Relaxed structures from a DFT study of Zn on Rh's site at the 1/2⟨110⟩ 60° dislocation in Rh (Fm-3m)

They can include metastable forms and reference structures, such as a clean host or a free molecule. Learned potentials proposed many of the starting structures, and made any amorphous part.

The defect in the dipole's cell (Rh629Zn), relaxed in PBEsol with the first 429 atoms held:
630
Lattice="40.6923 0 -0.6684 1.2043 26.2167 0.6924 0 0 8.0214" pbc="T T T"
Rh 19.523 1.009 -0.283
Rh 21.156 3.115 -0.21
Rh 19.806 7.525 -0.113
Rh 23.121 18.385 0.141
Rh 27.5 18.365 0.097
Rh 2.021 7.829 0.24
Rh 25.531 20.588 0.215
Rh 30.449 20.615 0.274
Rh 27.092 22.721 0.34
Rh 22.22 22.829 0.285
Rh 23.88 24.935 0.37
Rh 31.973 22.773 0.484
Rh 35.343 20.712 0.672
Rh 36.815 22.917 0.705
Rh 2.701 1.299 0.774
Rh 40.088 20.876 0.786
Rh 41.566 23.092 0.764
Rh 7.524 1.367 0.937
Rh 4.237 3.482 0.891
Rh 40.325 14.306 0.942
Rh 38.699 18.637 0.91
Rh 17.13 1.117 1.041
Rh 12.33 1.321 1.006
Rh 9.119 3.534 1.036
Rh 37.264 16.377 1.008
Rh 21.91 0.917 1.071
Rh 18.78 3.206 1.115
Rh 13.991 3.427 1.091
Rh 5.761 5.64 1.101
Rh 34.191 18.426 1.138
Rh 20.435 5.313 1.179
Rh 15.682 5.508 1.171
Rh 10.679 5.668 1.161
Rh 17.535 7.624 1.223
Rh 13.092 7.872 1.235
Rh 8.712 7.89 1.279
Rh 19.139 9.757 1.275
Rh 14.644 9.988 1.295
Rh 10.167 10.113 1.344
Rh 20.701 11.896 1.32
Rh 16.198 12.118 1.341
Rh 4.257 7.856 1.431
Rh 5.706 10.07 1.444
Rh 7.198 12.293 1.428
Rh 11.697 12.292 1.371
Rh 22.263 14.033 1.359
Rh 17.765 14.255 1.383
Rh 13.247 14.443 1.402
Rh 8.709 14.504 1.432
Rh 23.808 16.174 1.398
Rh 19.325 16.389 1.43
Rh 14.805 16.59 1.442
Rh 29.72 18.397 1.384
Rh 2.382 25.305 1.436
Rh 2.685 12.212 1.54
Rh 4.172 14.444 1.496
Rh 1.112 16.556 1.548
Rh 5.676 16.668 1.478
Rh 10.244 16.691 1.451
Rh 25.307 18.332 1.461
Rh 20.916 18.511 1.486
Rh 16.405 18.732 1.489
Rh 2.59 18.792 1.498
Rh 7.199 18.879 1.478
Rh 11.812 18.861 1.483
Rh 22.987 20.644 1.546
Rh 18.137 20.854 1.539
Rh 4.077 21.012 1.474
Rh 13.427 21.012 1.526
Rh 8.749 21.069 1.501
Rh 5.6 23.218 1.488
Rh 7.151 25.407 1.544
Rh 1.209 9.975 1.613
Rh 28.017 20.592 1.568
Rh 24.642 22.739 1.644
Rh 19.818 22.943 1.608
Rh 15.054 23.141 1.586
Rh 10.326 23.24 1.551
Rh 11.919 25.398 1.622
Rh 32.883 20.661 1.745
Rh 29.538 22.744 1.726
Rh 26.279 24.889 1.735
Rh 21.478 25.03 1.687
Rh 16.687 25.248 1.658
Rh 34.413 22.821 1.972
Rh 0.304 1.219 2.051
Rh 1.797 3.434 2.077
Rh 37.731 20.793 2.1
Rh 39.194 23.009 2.075
Rh 40.692 25.222 2.07
Rh 5.11 1.342 2.204
Rh 40.986 18.722 2.196
Rh 9.931 1.367 2.315
Rh 6.673 3.512 2.323
Rh 3.327 5.594 2.303
Rh 41.111 12.137 2.288
Rh 39.531 16.474 2.272
Rh 36.434 18.532 2.334
Rh 19.523 1.009 2.391
Rh 14.732 1.227 2.363
Rh 16.392 3.313 2.441
Rh 11.568 3.517 2.406
Rh 21.156 3.115 2.464
Rh 18.073 5.403 2.511
Rh 13.223 5.612 2.504
Rh 8.193 5.663 2.482
Rh 19.806 7.525 2.561
Rh 15.296 7.746 2.563
Rh 10.905 7.923 2.589
Rh 16.886 9.868 2.619
Rh 31.955 18.4 2.62
Rh 6.492 7.859 2.666
Rh 7.936 10.096 2.723
Rh 12.404 10.082 2.652
Rh 18.446 12.002 2.666
Rh 13.949 12.223 2.691
Rh 9.446 12.31 2.731
Rh 20.013 14.139 2.709
Rh 15.511 14.36 2.73
Rh 4.946 12.263 2.812
Rh 6.442 14.485 2.795
Rh 10.978 14.492 2.751
Rh 21.568 16.268 2.755
Rh 17.072 16.499 2.775
Rh 3.393 16.621 2.843
Rh 7.96 16.694 2.798
Rh 12.528 16.655 2.783
Rh 23.121 18.385 2.815
Rh 27.5 18.365 2.771
Rh 18.676 18.633 2.826
Rh 4.893 18.845 2.82
Rh 14.114 18.809 2.823
Rh 9.506 18.885 2.816
Rh 1.739 20.95 2.801
Rh 6.413 21.054 2.822
Rh 3.238 23.165 2.794
Rh 4.764 25.371 2.82
Rh 2.021 7.829 2.913
Rh 3.464 10.04 2.855
Rh 1.901 14.385 2.884
Rh 25.531 20.588 2.889
Rh 30.449 20.615 2.948
Rh 20.527 20.749 2.879
Rh 15.775 20.943 2.871
Rh 11.086 21.055 2.852
Rh 17.43 23.051 2.935
Rh 7.963 23.243 2.859
Rh 12.687 23.206 2.908
Rh 9.538 25.418 2.928
Rh 27.092 22.721 3.014
Rh 22.22 22.829 2.959
Rh 23.88 24.935 3.044
Rh 19.08 25.14 3.009
Rh 14.3 25.339 2.979
Rh 31.973 22.773 3.157
Rh 35.343 20.712 3.346
Rh 2.701 1.299 3.447
Rh 36.815 22.917 3.379
Rh 41.566 23.092 3.438
Rh 40.088 20.876 3.459
Rh 7.524 1.367 3.611
Rh 4.237 3.482 3.565
Rh 40.325 14.306 3.616
Rh 38.699 18.637 3.584
Rh 21.91 0.917 3.744
Rh 17.13 1.117 3.714
Rh 12.33 1.321 3.679
Rh 9.119 3.534 3.71
Rh 37.264 16.377 3.682
Rh 18.78 3.206 3.788
Rh 13.991 3.427 3.765
Rh 15.682 5.508 3.845
Rh 5.761 5.64 3.775
Rh 10.679 5.668 3.835
Rh 34.191 18.426 3.811
Rh 20.435 5.313 3.852
Rh 17.535 7.624 3.897
Rh 13.092 7.872 3.909
Rh 19.139 9.757 3.949
Rh 8.712 7.89 3.953
Rh 14.644 9.988 3.969
Rh 10.167 10.113 4.018
Rh 20.7 11.896 3.994
Rh 16.198 12.118 4.015
Rh 11.697 12.292 4.044
Rh 22.263 14.033 4.033
Rh 4.257 7.856 4.105
Rh 5.706 10.07 4.117
Rh 7.198 12.293 4.102
Rh 17.765 14.255 4.057
Rh 13.247 14.443 4.076
Rh 8.709 14.504 4.106
Rh 23.808 16.174 4.072
Rh 19.325 16.389 4.104
Rh 14.805 16.59 4.116
Rh 10.244 16.691 4.125
Rh 25.307 18.332 4.135
Rh 29.72 18.397 4.058
Rh 4.077 21.012 4.148
Rh 2.382 25.305 4.11
Rh 2.685 12.212 4.213
Rh 4.172 14.444 4.17
Rh 1.112 16.556 4.222
Rh 5.676 16.668 4.152
Rh 20.916 18.511 4.16
Rh 16.405 18.732 4.162
Rh 2.59 18.792 4.172
Rh 7.199 18.879 4.152
Rh 11.812 18.861 4.156
Rh 22.987 20.644 4.22
Rh 28.017 20.592 4.242
Rh 18.137 20.854 4.213
Rh 13.427 21.012 4.2
Rh 8.749 21.069 4.175
Rh 5.6 23.218 4.161
Rh 10.326 23.24 4.225
Rh 7.151 25.407 4.217
Rh 1.209 9.975 4.286
Rh 24.642 22.739 4.318
Rh 19.818 22.943 4.282
Rh 15.054 23.141 4.26
Rh 16.687 25.248 4.332
Rh 11.919 25.398 4.295
Rh 32.883 20.661 4.419
Rh 29.538 22.744 4.4
Rh 26.279 24.889 4.408
Rh 21.478 25.03 4.36
Rh 34.413 22.821 4.646
Rh 0.304 1.219 4.725
Rh 39.194 23.009 4.749
Rh 40.692 25.222 4.744
Rh 1.797 3.434 4.751
Rh 37.731 20.793 4.774
Rh 5.11 1.342 4.877
Rh 39.531 16.474 4.946
Rh 40.986 18.722 4.87
Rh 14.732 1.227 5.036
Rh 9.931 1.367 4.989
Rh 6.672 3.512 4.996
Rh 3.327 5.594 4.977
Rh 41.111 12.137 4.962
Rh 36.434 18.532 5.008
Rh 19.523 1.009 5.065
Rh 21.156 3.115 5.138
Rh 16.392 3.313 5.115
Rh 11.568 3.517 5.079
Rh 18.073 5.403 5.184
Rh 13.223 5.612 5.177
Rh 8.193 5.663 5.156
Rh 19.806 7.525 5.234
Rh 15.296 7.746 5.237
Rh 6.492 7.859 5.34
Rh 10.905 7.923 5.263
Rh 16.886 9.868 5.293
Rh 12.404 10.082 5.325
Rh 18.446 12.002 5.34
Rh 31.955 18.4 5.294
Rh 7.936 10.096 5.397
Rh 13.949 12.223 5.365
Rh 9.446 12.31 5.404
Rh 20.013 14.139 5.382
Rh 15.511 14.36 5.403
Rh 10.978 14.492 5.425
Rh 21.568 16.268 5.429
Rh 17.072 16.499 5.448
Rh 27.5 18.365 5.445
Rh 3.464 10.04 5.529
Rh 4.946 12.263 5.486
Rh 6.442 14.485 5.469
Rh 3.393 16.621 5.517
Rh 7.96 16.694 5.472
Rh 12.528 16.655 5.456
Rh 23.121 18.385 5.488
Rh 18.676 18.633 5.5
Rh 4.893 18.845 5.494
Rh 14.114 18.809 5.497
Rh 9.506 18.885 5.49
Rh 1.739 20.95 5.475
Rh 15.775 20.943 5.544
Rh 6.413 21.054 5.496
Rh 11.086 21.055 5.526
Rh 3.238 23.165 5.468
Rh 7.963 23.243 5.533
Rh 4.764 25.371 5.494
Rh 2.021 7.829 5.587
Rh 1.901 14.385 5.557
Rh 25.531 20.588 5.563
Rh 30.449 20.615 5.622
Rh 20.527 20.749 5.552
Rh 22.22 22.829 5.633
Rh 17.43 23.051 5.608
Rh 12.687 23.206 5.582
Rh 9.538 25.418 5.602
Rh 27.091 22.721 5.688
Rh 23.88 24.935 5.718
Rh 19.08 25.14 5.682
Rh 14.3 25.339 5.653
Rh 31.973 22.773 5.831
Rh 35.343 20.712 6.02
Rh 2.701 1.299 6.121
Rh 40.088 20.876 6.133
Rh 36.815 22.917 6.052
Rh 41.566 23.092 6.112
Rh 4.237 3.482 6.239
Rh 7.524 1.367 6.284
Rh 40.325 14.306 6.29
Rh 38.699 18.637 6.258
Rh 21.91 0.917 6.418
Rh 17.13 1.117 6.388
Rh 12.33 1.321 6.353
Rh 13.991 3.427 6.438
Rh 9.119 3.534 6.383
Rh 5.761 5.64 6.449
Rh 37.264 16.377 6.356
Rh 18.78 3.206 6.462
Rh 20.435 5.313 6.526
Rh 15.682 5.508 6.518
Rh 10.679 5.668 6.509
Rh 34.191 18.426 6.485
Rh 17.535 7.624 6.571
Rh 8.712 7.89 6.627
Rh 13.092 7.872 6.583
Rh 19.139 9.757 6.622
Rh 14.644 9.988 6.643
Rh 10.167 10.113 6.691
Rh 20.701 11.896 6.667
Rh 16.198 12.118 6.689
Rh 11.697 12.292 6.718
Rh 22.263 14.033 6.706
Rh 17.765 14.255 6.731
Rh 23.808 16.174 6.746
Rh 29.72 18.397 6.731
Rh 4.257 7.856 6.778
Rh 5.706 10.071 6.791
Rh 7.198 12.293 6.775
Rh 4.172 14.444 6.843
Rh 13.247 14.443 6.75
Rh 8.709 14.504 6.78
Rh 19.325 16.389 6.778
Rh 14.805 16.59 6.79
Rh 5.676 16.668 6.826
Rh 10.244 16.691 6.799
Rh 25.307 18.332 6.808
Rh 20.916 18.511 6.834
Rh 16.405 18.732 6.836
Rh 2.59 18.792 6.846
Rh 7.199 18.879 6.826
Rh 11.812 18.861 6.83
Rh 4.077 21.012 6.821
Rh 8.749 21.069 6.848
Rh 5.6 23.218 6.835
Rh 2.382 25.305 6.784
Rh 2.685 12.212 6.887
Rh 1.112 16.556 6.895
Rh 22.987 20.644 6.893
Rh 28.017 20.592 6.915
Rh 18.137 20.854 6.886
Rh 13.427 21.012 6.874
Rh 15.054 23.141 6.934
Rh 10.326 23.24 6.898
Rh 7.151 25.407 6.891
Rh 1.209 9.975 6.96
Rh 24.642 22.739 6.991
Rh 19.818 22.943 6.956
Rh 21.478 25.03 7.035
Rh 16.687 25.248 7.006
Rh 11.919 25.398 6.969
Rh 32.883 20.661 7.092
Rh 29.538 22.743 7.074
Rh 26.279 24.889 7.082
Rh 34.413 22.821 7.319
Rh 0.304 1.219 7.398
Rh 1.797 3.434 7.424
Rh 37.731 20.793 7.447
Rh 39.194 23.009 7.422
Rh 40.692 25.222 7.417
Rh 40.986 18.722 7.544
Rh 5.11 1.342 7.551
Rh 41.111 12.137 7.635
Rh 39.531 16.474 7.62
Rh 14.732 1.227 7.71
Rh 9.931 1.367 7.662
Rh 6.672 3.512 7.67
Rh 3.327 5.594 7.651
Rh 36.434 18.532 7.681
Rh 16.392 3.313 7.788
Rh 11.568 3.517 7.753
Rh 8.193 5.663 7.829
Rh 18.073 5.403 7.858
Rh 13.223 5.612 7.851
Rh 15.296 7.746 7.911
Rh 10.905 7.924 7.936
Rh 6.492 7.859 8.014
Rh 16.886 9.868 7.967
Rh 12.404 10.082 7.999
Rh 18.446 12.002 8.014
Rh 13.949 12.223 8.038
Rh 31.955 18.4 7.967
Rh 7.936 10.096 8.07
Rh 9.446 12.31 8.078
Rh 20.013 14.139 8.057
Rh 15.511 14.36 8.078
Rh 6.442 14.485 8.143
Rh 10.978 14.492 8.1
Rh 21.568 16.268 8.102
Rh 17.072 16.499 8.123
Rh 7.96 16.694 8.146
Rh 12.528 16.655 8.131
Rh 1.739 20.95 8.149
Rh 3.238 23.165 8.142
Rh 3.464 10.04 8.202
Rh 4.946 12.263 8.16
Rh 1.901 14.385 8.232
Rh 3.393 16.621 8.191
Rh 18.676 18.633 8.174
Rh 4.893 18.845 8.168
Rh 14.114 18.809 8.171
Rh 9.506 18.885 8.164
Rh 20.527 20.749 8.227
Rh 15.775 20.943 8.219
Rh 6.413 21.054 8.171
Rh 11.086 21.055 8.2
Rh 7.963 23.243 8.207
Rh 4.764 25.371 8.168
Rh 17.43 23.051 8.283
Rh 12.687 23.206 8.256
Rh 14.3 25.339 8.327
Rh 9.538 25.418 8.276
Rh 19.08 25.14 8.357
Rh 39.64 9.878 -0.3
Rh 29.058 0.846 -0.17
Rh 24.291 0.858 -0.246
Rh 25.882 3.015 -0.177
Rh 22.783 5.244 -0.15
Rh 38.206 7.617 -0.202
Rh 35.099 9.699 -0.172
Rh 36.581 11.949 -0.235
Rh 33.526 14.045 -0.164
Rh 33.829 0.947 -0.061
Rh 30.61 3.036 -0.111
Rh 35.335 3.164 -0.057
Rh 27.461 5.187 -0.124
Rh 32.134 5.238 -0.098
Rh 36.813 5.379 -0.078
Rh 24.396 7.395 -0.107
Rh 29.01 7.375 -0.101
Rh 33.623 7.465 -0.122
Rh 25.969 9.564 -0.075
Rh 30.535 9.592 -0.101
Rh 21.406 9.666 -0.066
Rh 27.503 11.749 -0.056
Rh 32.038 11.812 -0.119
Rh 29.014 13.964 -0.051
Rh 38.6 1.124 0.007
Rh 40.089 3.338 0.003
Rh 22.964 11.813 -0.026
Rh 24.514 13.964 0.006
Rh 26.045 16.141 0.032
Rh 28.685 24.888 0.439
Rh 33.509 24.955 0.602
Rh 0.867 5.543 0.702
Rh 38.302 25.131 0.701
Rh 40.47 7.722 1.048
Rh 38.846 12.043 1.031
Rh 26.677 0.842 1.122
Rh 23.522 3.05 1.141
Rh 37.373 9.78 1.109
Rh 35.79 14.113 1.095
Rh 31.446 0.885 1.229
Rh 28.241 3.007 1.189
Rh 25.125 5.201 1.197
Rh 29.791 5.192 1.227
Rh 34.463 5.31 1.248
Rh 22.097 7.447 1.226
Rh 26.705 7.369 1.234
Zn 31.315 7.406 1.23
Rh 35.917 7.535 1.185
Rh 32.822 9.644 1.206
Rh 34.313 11.876 1.165
Rh 31.266 13.991 1.238
Rh 32.747 16.215 1.196
Rh 36.211 1.034 1.311
Rh 32.97 3.089 1.255
Rh 37.709 3.246 1.306
Rh 39.172 5.462 1.281
Rh 23.684 9.601 1.267
Rh 28.258 9.556 1.251
Rh 25.234 11.763 1.298
Rh 29.77 11.771 1.254
Rh 26.765 13.944 1.32
Rh 28.276 16.16 1.327
Rh 31.099 24.913 1.846
Rh 35.905 25.035 1.998
Rh 24.291 0.858 2.427
Rh 39.64 9.878 2.374
Rh 36.581 11.949 2.441
Rh 38.058 14.212 2.351
Rh 35.003 16.279 2.437
Rh 29.059 0.846 2.506
Rh 25.882 3.015 2.499
Rh 22.783 5.244 2.523
Rh 27.461 5.187 2.548
Rh 33.621 7.465 2.549
Rh 38.206 7.618 2.471
Rh 35.099 9.698 2.5
Rh 33.526 14.045 2.512
Rh 33.829 0.947 2.613
Rh 30.611 3.036 2.561
Rh 35.335 3.164 2.616
Rh 32.134 5.237 2.577
Rh 36.813 5.379 2.595
Rh 24.396 7.395 2.567
Rh 29.008 7.375 2.573
Rh 25.969 9.564 2.598
Rh 30.535 9.591 2.571
Rh 21.407 9.666 2.607
Rh 27.503 11.749 2.617
Rh 22.964 11.813 2.647
Rh 32.039 11.812 2.553
Rh 29.014 13.964 2.622
Rh 30.506 16.185 2.607
Rh 38.6 1.124 2.68
Rh 40.089 3.338 2.677
Rh 24.514 13.964 2.68
Rh 26.045 16.141 2.706
Rh 28.685 24.888 3.112
Rh 33.508 24.955 3.276
Rh 0.867 5.543 3.376
Rh 38.301 25.131 3.375
Rh 40.469 7.723 3.723
Rh 38.846 12.044 3.705
Rh 26.672 0.837 3.796
Rh 23.522 3.049 3.815
Rh 37.375 9.783 3.782
Rh 34.31 11.869 3.839
Rh 35.793 14.118 3.769
Rh 31.444 0.882 3.902
Rh 28.248 3.013 3.863
Rh 32.975 3.087 3.929
Rh 25.122 5.199 3.87
Rh 29.802 5.207 3.897
Rh 34.468 5.306 3.924
Rh 22.098 7.447 3.901
Rh 26.701 7.371 3.908
Rh 31.317 7.41 3.904
Rh 35.92 7.532 3.858
Rh 23.683 9.601 3.941
Rh 28.254 9.559 3.927
Rh 32.814 9.627 3.876
Rh 29.768 11.774 3.93
Rh 31.268 13.994 3.911
Rh 32.747 16.216 3.869
Rh 36.212 1.033 3.985
Rh 37.709 3.246 3.979
Rh 39.173 5.462 3.955
Rh 25.233 11.764 3.971
Rh 26.765 13.945 3.994
Rh 28.276 16.158 4.002
Rh 31.099 24.912 4.519
Rh 35.905 25.036 4.673
Rh 39.64 9.877 5.048
Rh 38.059 14.212 5.025
Rh 24.29 0.858 5.101
Rh 38.194 7.618 5.146
Rh 36.579 11.948 5.114
Rh 35.003 16.28 5.112
Rh 29.059 0.849 5.179
Rh 25.885 3.016 5.172
Rh 30.611 3.039 5.236
Rh 22.783 5.244 5.197
Rh 27.463 5.188 5.223
Rh 24.41 7.395 5.241
Rh 29.013 7.379 5.246
Rh 33.619 7.461 5.225
Rh 30.533 9.585 5.245
Rh 35.097 9.697 5.175
Rh 32.038 11.809 5.227
Rh 33.527 14.042 5.184
Rh 33.822 0.96 5.287
Rh 35.341 3.163 5.291
Rh 32.136 5.245 5.25
Rh 36.818 5.376 5.27
Rh 25.966 9.568 5.272
Rh 21.407 9.667 5.281
Rh 22.964 11.813 5.321
Rh 27.499 11.75 5.292
Rh 29.017 13.951 5.295
Rh 30.506 16.184 5.28
Rh 38.601 1.124 5.354
Rh 40.089 3.337 5.35
Rh 24.514 13.964 5.353
Rh 26.045 16.141 5.38
Rh 28.685 24.888 5.786
Rh 33.51 24.956 5.949
Rh 0.867 5.544 6.05
Rh 38.302 25.131 6.048
Rh 40.468 7.723 6.395
Rh 38.846 12.044 6.378
Rh 35.793 14.118 6.441
Rh 26.672 0.837 6.468
Rh 23.522 3.049 6.489
Rh 28.248 3.014 6.539
Rh 25.122 5.199 6.546
Rh 35.92 7.533 6.532
Rh 37.374 9.783 6.457
Rh 34.31 11.869 6.515
Rh 32.747 16.216 6.543
Rh 31.444 0.882 6.577
Rh 32.974 3.087 6.603
Rh 29.803 5.208 6.58
Rh 34.468 5.307 6.593
Rh 39.173 5.461 6.629
Rh 22.098 7.447 6.573
Rh 26.702 7.371 6.582
Rh 31.318 7.41 6.577
Rh 23.683 9.601 6.615
Rh 28.254 9.559 6.597
Rh 32.814 9.628 6.558
Rh 25.233 11.763 6.647
Rh 29.769 11.774 6.602
Rh 31.267 13.995 6.586
Rh 36.212 1.033 6.659
Rh 37.709 3.246 6.654
Rh 26.765 13.945 6.667
Rh 28.276 16.158 6.673
Rh 31.099 24.912 7.193
Rh 35.905 25.036 7.345
Rh 38.058 14.212 7.699
Rh 35.003 16.279 7.786
Rh 30.506 16.185 7.954

The defect in the perfect supercell (Rh242Zn), relaxed in PBEsol with the first 39 atoms held:
243
Lattice="20.8401 0 1.3369 11.5778 19.6482 1.3369 0 0 8.0214" pbc="T T T"
Rh 6.947 6.549 1.337
Rh 8.49 8.733 1.337
Rh 7.719 4.366 2.674
Rh 9.262 6.549 2.674
Rh 6.175 8.733 2.674
Rh 10.806 8.733 2.674
Rh 16.981 10.916 2.674
Rh 21.612 10.916 2.674
Rh 18.525 13.099 2.674
Rh 20.068 15.282 2.674
Rh 6.947 6.549 4.011
Rh 8.49 8.733 4.011
Rh 19.296 10.916 4.011
Rh 23.928 10.916 4.011
Rh 20.84 13.099 4.011
Rh 7.719 4.366 5.348
Rh 9.262 6.549 5.348
Rh 6.175 8.733 5.348
Rh 10.806 8.733 5.348
Rh 16.981 10.916 5.348
Rh 21.612 10.916 5.348
Rh 18.525 13.099 5.348
Rh 20.068 15.282 5.348
Rh 6.947 6.549 6.685
Rh 8.49 8.733 6.685
Rh 19.296 10.916 6.685
Rh 23.928 10.916 6.685
Rh 20.84 13.099 6.685
Rh 7.719 4.366 8.021
Rh 9.262 6.549 8.021
Rh 6.175 8.733 8.021
Rh 10.806 8.733 8.021
Rh 16.981 10.916 8.021
Rh 21.612 10.916 8.021
Rh 18.525 13.099 8.021
Rh 20.068 15.282 8.021
Rh 19.296 10.916 9.358
Rh 23.928 10.916 9.358
Rh 20.84 13.099 9.358
Rh 0.007 0.002 0.001
Rh 2.32 0.001 1.338
Rh 6.945 0 1.338
Rh 11.575 0 1.337
Rh 16.203 0 1.337
Rh 3.861 2.186 1.336
Rh 8.491 2.182 1.337
Rh 13.123 2.183 1.337
Rh 17.752 2.188 1.338
Rh 5.404 4.367 1.337
Rh 10.034 4.366 1.337
Rh 14.666 4.366 1.337
Rh 11.577 6.549 1.337
Rh 16.208 6.552 1.337
Rh 13.122 8.732 1.337
Rh 10.034 10.916 1.337
Rh 14.665 10.917 1.337
Rh 11.578 13.097 1.337
Rh 13.12 15.284 1.337
Rh -0.001 -0.002 2.675
Rh 4.62 0.001 2.675
Rh 9.262 0 2.675
Rh 13.89 0.001 2.674
Rh 18.525 0.002 2.673
Rh 1.542 2.182 2.674
Rh 6.176 2.183 2.674
Rh 10.805 2.184 2.674
Rh 15.44 2.182 2.676
Rh 20.064 2.177 2.67
Rh 3.087 4.366 2.675
Rh 12.349 4.367 2.673
Rh 16.979 4.37 2.675
Rh 21.612 4.366 2.674
Rh 4.631 6.55 2.674
Rh 13.892 6.551 2.674
Rh 18.526 6.552 2.673
Rh 23.156 6.55 2.675
Rh 15.437 8.732 2.675
Rh 20.068 8.734 2.674
Rh 24.699 8.733 2.674
Rh 7.718 10.915 2.674
Rh 12.349 10.918 2.675
Rh 26.243 10.916 2.673
Rh 9.26 13.097 2.673
Rh 13.894 13.099 2.674
Rh 23.156 13.098 2.674
Rh 27.787 13.097 2.675
Rh 10.807 15.28 2.673
Rh 15.437 15.283 2.673
Rh 24.697 15.282 2.675
Rh 29.331 15.283 2.673
Rh 12.348 17.468 2.677
Rh 16.981 17.465 2.675
Rh 21.611 17.465 2.674
Rh 26.242 17.466 2.673
Rh 30.874 17.462 2.674
Rh 2.319 0.001 4.011
Rh 6.947 0.001 4.01
Rh 11.59 0 4.01
Rh 16.21 0.004 4.01
Rh 3.862 2.186 4.011
Rh 8.491 2.183 4.01
Rh 13.12 2.187 4.011
Rh 17.75 2.182 4.012
Rh 5.404 4.367 4.011
Rh 10.034 4.367 4.011
Rh 14.662 4.367 4.011
Rh 19.296 4.365 4.011
Rh 16.212 6.539 4.011
Rh 20.84 6.549 4.011
Rh 11.577 6.551 4.011
Rh 13.121 8.734 4.011
Rh 17.752 8.732 4.011
Rh 22.384 8.733 4.011
Rh 10.035 10.917 4.011
Rh 14.666 10.915 4.011
Rh 11.574 13.111 4.011
Rh 16.209 13.098 4.011
Rh 25.471 13.099 4.012
Rh 13.125 15.282 4.011
Rh 17.753 15.281 4.011
Rh 22.383 15.281 4.011
Rh 27.016 15.284 4.01
Rh 14.667 17.462 4.011
Rh 19.296 17.465 4.011
Rh 23.925 17.463 4.011
Rh 28.563 17.473 4.007
Rh 0.006 0.002 5.348
Rh 4.634 0.001 5.348
Rh 9.265 0 5.347
Rh 13.89 0 5.348
Rh 18.524 0 5.349
Rh 1.545 2.184 5.349
Rh 6.176 2.184 5.348
Rh 10.806 2.184 5.347
Rh 15.439 2.182 5.345
Rh 3.09 4.368 5.347
Rh 12.35 4.367 5.349
Rh 16.98 4.37 5.348
Rh 21.611 4.366 5.349
Rh 4.631 6.551 5.348
Rh 13.893 6.551 5.348
Rh 18.527 6.552 5.349
Rh 23.156 6.551 5.347
Rh 15.437 8.731 5.347
Rh 20.069 8.734 5.348
Rh 24.699 8.733 5.348
Rh 7.719 10.916 5.348
Rh 12.349 10.918 5.347
Rh 26.243 10.916 5.348
Rh 9.261 13.098 5.349
Rh 13.894 13.099 5.348
Rh 23.156 13.099 5.348
Rh 27.787 13.1 5.348
Rh 10.807 15.28 5.347
Rh 15.438 15.283 5.348
Rh 24.7 15.283 5.348
Rh 29.331 15.285 5.348
Rh 12.347 17.469 5.345
Rh 16.982 17.465 5.348
Rh 21.612 17.466 5.348
Rh 26.244 17.468 5.348
Rh 30.876 17.469 5.347
Rh 20.064 2.178 5.352
Rh 2.317 0.003 6.685
Rh 6.946 0 6.685
Rh 11.575 0 6.684
Rh 16.202 0 6.684
Rh 3.859 2.184 6.685
Rh 8.491 2.183 6.684
Rh 13.123 2.183 6.685
Rh 17.752 2.189 6.684
Rh 5.404 4.367 6.685
Rh 10.034 4.366 6.685
Rh 14.667 4.366 6.685
Rh 19.296 4.367 6.686
Rh 11.578 6.549 6.684
Rh 16.209 6.552 6.685
Rh 20.84 6.552 6.683
Rh 13.122 8.732 6.685
Rh 17.753 8.733 6.685
Rh 22.384 8.733 6.685
Rh 10.034 10.916 6.685
Rh 14.665 10.917 6.685
Rh 11.579 13.098 6.685
Rh 16.209 13.1 6.684
Rh 25.471 13.099 6.684
Rh 13.12 15.284 6.684
Rh 17.753 15.283 6.684
Rh 22.383 15.281 6.684
Rh 27.015 15.284 6.685
Rh 14.664 17.466 6.686
Rh 19.296 17.466 6.685
Rh 23.926 17.463 6.686
Rh 28.563 17.473 6.689
Rh 4.634 0.001 8.022
Rh 9.263 0 8.021
Rh 13.892 -0.001 8.021
Zn 18.524 0.001 8.022
Rh 1.545 2.184 8.021
Rh 6.176 2.184 8.021
Rh 10.807 2.184 8.022
Rh 15.444 2.18 8.021
Rh 20.074 2.192 8.021
Rh 3.09 4.368 8.023
Rh 12.35 4.367 8.022
Rh 16.983 4.368 8.022
Rh 21.616 4.372 8.022
Rh 13.894 6.55 8.021
Rh 18.525 6.549 8.022
Rh 23.152 6.545 8.022
Rh 4.631 6.551 8.021
Rh 15.437 8.733 8.021
Rh 20.068 8.733 8.021
Rh 24.699 8.733 8.022
Rh 7.719 10.916 8.022
Rh 12.349 10.916 8.022
Rh 26.244 10.917 8.022
Rh 9.262 13.101 8.022
Rh 13.893 13.1 8.022
Rh 23.156 13.098 8.022
Rh 27.787 13.097 8.021
Rh 10.804 15.282 8.021
Rh 15.437 15.282 8.022
Rh 24.697 15.282 8.021
Rh 29.331 15.283 8.022
Rh 12.343 17.471 8.022
Rh 16.98 17.465 8.021
Rh 21.611 17.465 8.022
Rh 26.242 17.465 8.023
Rh 30.875 17.462 8.021
Rh 19.296 4.367 9.358
Rh 20.84 6.553 9.36
Rh 17.753 8.733 9.358
Rh 22.383 8.732 9.358
Rh 16.209 13.1 9.358
Rh 25.475 13.105 9.359
Rh 17.753 15.282 9.358
Rh 22.383 15.282 9.358
Rh 27.012 15.278 9.358
Rh 14.663 17.466 9.359
Rh 19.296 17.466 9.359
Rh 23.928 17.465 9.358
Rh 28.553 17.459 9.359
